Relaxed structures: P63/mmc Zr(0001) on R-3 Zn2SiO4(21-31)

14 cells of Zr(0001) on 1 of Zn2SiO4(21-31), with [5-4-10] along [1-10-1]; the film is strained by +2.4% and −2.4% in the plane and −0.1% along its normal. The learned potential PET-MAD placed the film on the substrate, for up to three pairs of terminations. DFT then relaxed up to 6 Å on each side of the interface, with the rest of the substrate held and the rest of the film rigid, and the same atoms of each slab alone.

The interface (O120Si30Zn60Zr70), relaxed in r2SCAN+rVV10:
280
Lattice="8.6096 0 0 0.6978 14.738 0 0 0 44.8" pbc="T T F"
O 7.141 8.375 6.745
O 7.817 0.298 6.827
O 1.213 3.754 7.027
Zn 0.173 2.161 7.081
O 4.536 7.956 7.112
O 1.685 13.054 7.152
Zn 6.033 0.001 7.256
Zn 7.267 10.04 7.314
O 5.34 13.546 7.291
Zn 2.918 7.164 7.442
O 7.08 3.221 7.561
O 1.406 8.215 7.576
Si 5.985 7.808 7.731
Zn 7.737 5.022 7.758
Si 0.967 14.278 7.872
Zn 2.54 11.674 7.953
O 6.326 6.253 8.147
O 6.977 11.639 8.08
O 1.166 0.851 8.237
O 3.179 5.382 8.168
Si 1.848 4.433 8.357
O 4.32 11.287 8.433
Si 5.53 12.406 8.387
O 5.834 1.226 8.773
O 0.617 5.411 8.848
O 1.19 10.537 8.823
Si 6.517 2.674 8.997
Si 1.399 8.905 9.012
O 6.031 8.813 9.105
Zn 4.874 5.455 9.187
O 8.85 13.689 9.266
Zn 8.43 11.81 9.425
O 2.215 3.345 9.518
O 5.386 3.646 9.653
O 2.852 8.619 9.747
Zn 4.411 9.733 9.676
Zn 0.981 1.905 9.843
O 5.676 13.022 9.9
O 7.785 2.653 10.036
O 8.885 8.294 10.03
Zn 5.361 0.136 10.288
Zn 8.832 6.402 10.439
Zn 3.809 2.963 10.548
Zn 7.222 9.054 10.644
O 4.868 6.451 10.894
O 3.837 1.081 11.024
O 7.708 10.918 10.989
O 1.235 0.616 11.246
Zn 3.158 7.333 11.16
Zn 9.055 14.152 11.187
O 7.311 5.6 11.34
O 1.815 5.985 11.475
O 6.723 0.327 11.642
O 4.378 10.481 11.557
Zn 5.048 12.319 11.596
Zn 7.657 3.726 11.659
Si 2.686 0.438 11.959
Si 6.092 6.483 11.98
O 3.446 3.97 12.164
O 6.654 7.997 12.186
O 3.657 13.584 12.234
O 9.205 12.607 12.421
Si 2.067 4.767 12.515
Si 7.938 11.569 12.474
O 0.8 3.728 12.568
O 6.348 2.752 12.755
O 3.352 8.339 12.803
O 6.559 12.365 12.825
Si 6.622 1.16 13.03
Si 3.913 9.853 13.009
Zn 2.351 12.616 13.325
O 2.548 1.247 13.368
Zn 4.952 3.995 13.393
O 5.649 5.825 13.414
O 8.212 10.373 13.544
O 2.724 10.751 13.686
O 8.049 0.97 13.81
Zn 0.921 2.216 13.805
Zn 6.873 8.998 13.846
O 5.447 0.521 13.959
O 2.291 5.443 13.989
O 5.16 9.877 14.06
Zn 2.771 7.289 14.332
Zn 6.183 13.375 14.435
Zn 1.185 10.063 14.643
Zn 3.899 1.411 14.746
O 2.209 13.561 15.018
O 4.38 3.257 15.089
O 1.223 8.179 15.12
Zn 9.105 14.44 15.232
Zn 5.749 6.484 15.273
O 7.231 7.731 15.268
O 4.644 12.688 15.392
O 7.766 13.065 15.534
O 1.022 2.876 15.664
Zn 1.718 4.705 15.686
O 4.122 7.454 15.71
Zn 5.017 10.822 15.753
Si 8.658 7.54 16.048
Si 3.455 13.586 16.07
O 3.319 0.361 16.275
O 0.322 5.948 16.323
O 0.809 11.073 16.253
O 5.87 4.972 16.511
Si 4.603 3.934 16.563
Si 8.039 11.869 16.604
O 6.773 10.831 16.657
O 3.711 9.855 16.845
O 8.626 0.704 16.893
O 3.224 4.73 16.914
Si 0.578 2.217 17.098
Si 3.984 8.263 17.119
Zn 7.626 4.981 17.415
O 8.52 8.349 17.457
Zn 2.315 11.098 17.482
O 3.011 12.927 17.503
O 4.877 2.738 17.633
O 7.998 3.115 17.776
Zn 3.538 1.363 17.936
O 5.411 8.072 17.899
Zn 6.893 9.319 17.895
O 2.81 7.624 18.048
O 1.824 2.242 18.149
O 8.263 12.546 18.078
Zn 8.743 14.392 18.421
Zn 2.848 5.74 18.524
Zn 6.459 2.428 18.733
Zn 1.262 8.514 18.835
O 7.483 5.926 19.108
O 6.497 0.544 19.209
O 1.742 10.36 19.178
Zn 5.77 6.805 19.321
O 3.896 0.096 19.357
Zn 3.112 13.587 19.362
O 1.309 5.053 19.481
O 4.431 5.43 19.623
Zn 1.682 3.187 19.842
O 6.994 9.979 19.754
Zn 7.691 11.808 19.775
O 1.485 14.556 19.8
Si 6.021 14.643 20.137
Si 8.729 5.95 20.159
O 6.083 3.438 20.342
O 0.681 7.464 20.364
O 6.295 13.051 20.412
O 3.233 12.075 20.6
O 3.438 3.196 20.746
Si 4.704 4.234 20.694
Si 1.966 11.036 20.652
O 0.376 2.219 20.934
O 5.989 7.807 20.982
O 0.587 11.833 21.004
Si 0.621 0.617 21.221
Si 6.502 9.331 21.172
O 5.188 0.739 21.536
Zn 4.968 12.08 21.453
O 8.251 5.301 21.59
Zn 7.586 3.441 21.654
O 2.223 9.867 21.732
O 5.292 10.215 21.82
Zn 3.508 1.611 21.946
Zn 0.836 8.561 21.98
O 2.001 0.409 22.089
O 5.017 4.911 22.135
O 8.72 14.697 22.093
O 7.721 9.358 22.241
Zn 5.386 6.777 22.495
Zn 8.751 12.826 22.604
Zn 6.536 0.908 22.944
Zn 3.79 9.576 22.868
O 3.724 7.632 23.003
O 4.593 12.987 23.115
Zn 8.27 6.094 23.403
O 1.135 7.345 23.445
O 7.109 12.167 23.419
O 7.404 2.561 23.47
Zn 4.261 4.081 23.673
Zn 3.036 14.008 23.676
O 3.61 2.277 23.834
O 2.728 5.25 23.915
Si 2.626 6.868 23.916
Zn 7.406 10.307 23.914
O 6.558 6.838 24.046
O 1.499 12.781 24.136
Si 5.874 12.999 24.107
O 6.37 14.55 24.276
O 3.228 10.661 24.401
O 8.573 4.643 24.614
O 0.622 10.281 24.627
Si 7.409 3.532 24.802
O 5.892 4.129 24.797
O 5.984 9.309 24.779
Si 1.831 11.333 24.867
O 2.857 0.153 25.337
Si 3.169 1.731 25.301
Si 6.507 7.851 25.314
O 2.775 7.381 25.451
O 5.475 12.292 25.517
Zn 1.707 4.721 25.633
Zn 1.295 8.782 25.828
Zn 4.54 10.275 25.839
Zn 9.003 13.879 25.892
O 1.921 2.561 25.978
O 8.004 7.94 25.955
Zn 6.045 0.144 26.114
Zn 4.795 4.893 26.151
O 7.745 2.933 26.322
O 4.337 2.088 26.458
O 1.865 11.622 26.517
O 5.553 7.42 26.607
Zr 2.863 6.868 27.509
Zr 0.621 1.725 27.603
Zr 5.478 12.301 27.596
Zr 3.143 3.599 27.844
Zr 8.397 11.229 27.816
Zr 6.21 2.735 27.884
Zr 2.274 13.246 27.944
Zr 3.988 0.539 28.043
Zr 8.733 4.859 28.044
Zr 8.533 8.023 28.012
Zr 2.651 10.076 28.066
Zr 5.586 9.074 28.15
Zr 5.897 5.953 28.297
Zr 7.861 14.206 28.329
Zr 1.98 0.308 30.327
Zr 7.678 1.362 30.444
Zr 1.55 3.309 30.375
Zr 3.996 5.353 30.437
Zr 1.206 6.511 30.389
Zr 3.753 8.459 30.418
Zr 6.508 10.893 30.396
Zr 3.535 11.794 30.352
Zr 4.639 2.33 30.468
Zr 7.155 4.341 30.543
Zr 0.726 9.687 30.494
Zr 9.103 12.69 30.518
Zr 5.766 13.874 30.544
Zr 6.839 7.607 30.554
Zr 3.873 0.623 33.04
Zr 0.848 1.675 33.04
Zr 6.433 2.728 33.04
Zr 3.408 3.781 33.04
Zr 0.383 4.834 33.04
Zr 5.968 5.886 33.04
Zr 2.943 6.939 33.04
Zr 8.527 7.992 33.04
Zr 5.502 9.044 33.04
Zr 2.477 10.097 33.04
Zr 8.062 11.15 33.04
Zr 5.037 12.203 33.04
Zr 2.012 13.255 33.04
Zr 7.596 14.308 33.04
Zr 2.065 0.218 35.644
Zr 7.65 1.271 35.644
Zr 4.625 2.324 35.644
Zr 1.6 3.376 35.644
Zr 7.184 4.429 35.644
Zr 4.159 5.482 35.644
Zr 1.134 6.534 35.644
Zr 6.719 7.587 35.644
Zr 3.694 8.64 35.644
Zr 0.669 9.693 35.644
Zr 6.253 10.745 35.644
Zr 3.228 11.798 35.644
Zr 8.813 12.851 35.644
Zr 5.788 13.903 35.644
Zr 3.857 0.642 38.067
Zr 0.832 1.695 38.067
Zr 6.416 2.748 38.067
Zr 3.391 3.801 38.067
Zr 0.366 4.853 38.067
Zr 5.951 5.906 38.067
Zr 2.926 6.959 38.067
Zr 8.511 8.011 38.067
Zr 5.485 9.064 38.067
Zr 2.46 10.117 38.067
Zr 8.045 11.17 38.067
Zr 5.02 12.222 38.067
Zr 1.995 13.275 38.067
Zr 7.58 14.328 38.067

The strained slab of P63/mmc Zr(0001) alone (Zr70), relaxed in r2SCAN+rVV10:
70
Lattice="8.6096 0 0 0.6978 14.738 0 0 0 24" pbc="T T F"
Zr 3.892 0.555 6.978
Zr 0.878 1.588 6.964
Zr 6.451 2.653 6.977
Zr 3.445 3.696 6.963
Zr 0.404 4.768 6.976
Zr 6 5.801 6.963
Zr 2.961 6.868 6.978
Zr 8.561 7.904 6.965
Zr 5.525 8.973 6.976
Zr 2.513 10.016 6.963
Zr 8.081 11.079 6.976
Zr 5.071 12.115 6.966
Zr 2.033 13.185 6.977
Zr 7.633 14.225 6.961
Zr 2.119 0.138 9.39
Zr 7.704 1.187 9.376
Zr 4.678 2.245 9.391
Zr 1.655 3.294 9.371
Zr 7.238 4.347 9.388
Zr 4.215 5.399 9.374
Zr 1.188 6.454 9.392
Zr 6.774 7.503 9.375
Zr 3.748 8.561 9.388
Zr 0.726 9.61 9.373
Zr 6.308 10.664 9.39
Zr 3.284 11.716 9.376
Zr 8.866 12.77 9.388
Zr 5.845 13.822 9.373
Zr 3.903 0.574 12.002
Zr 0.878 1.627 12.002
Zr 6.462 2.68 12.002
Zr 3.437 3.732 12.002
Zr 0.412 4.785 12.002
Zr 5.997 5.838 12.002
Zr 2.972 6.891 12.002
Zr 8.556 7.943 12.002
Zr 5.531 8.996 12.002
Zr 2.506 10.049 12.002
Zr 8.091 11.101 12.002
Zr 5.066 12.154 12.002
Zr 2.041 13.207 12.002
Zr 7.625 14.26 12.002
Zr 2.094 0.17 14.605
Zr 7.679 1.222 14.605
Zr 4.654 2.275 14.605
Zr 1.629 3.328 14.605
Zr 7.214 4.381 14.605
Zr 4.189 5.433 14.605
Zr 1.164 6.486 14.605
Zr 6.748 7.539 14.605
Zr 3.723 8.591 14.605
Zr 0.698 9.644 14.605
Zr 6.283 10.697 14.605
Zr 3.258 11.75 14.605
Zr 8.842 12.802 14.605
Zr 5.817 13.855 14.605
Zr 3.886 0.594 17.029
Zr 0.861 1.647 17.029
Zr 6.446 2.7 17.029
Zr 3.421 3.752 17.029
Zr 0.396 4.805 17.029
Zr 5.98 5.858 17.029
Zr 2.955 6.91 17.029
Zr 8.54 7.963 17.029
Zr 5.515 9.016 17.029
Zr 2.49 10.069 17.029
Zr 8.074 11.121 17.029
Zr 5.049 12.174 17.029
Zr 2.024 13.227 17.029
Zr 7.609 14.279 17.029
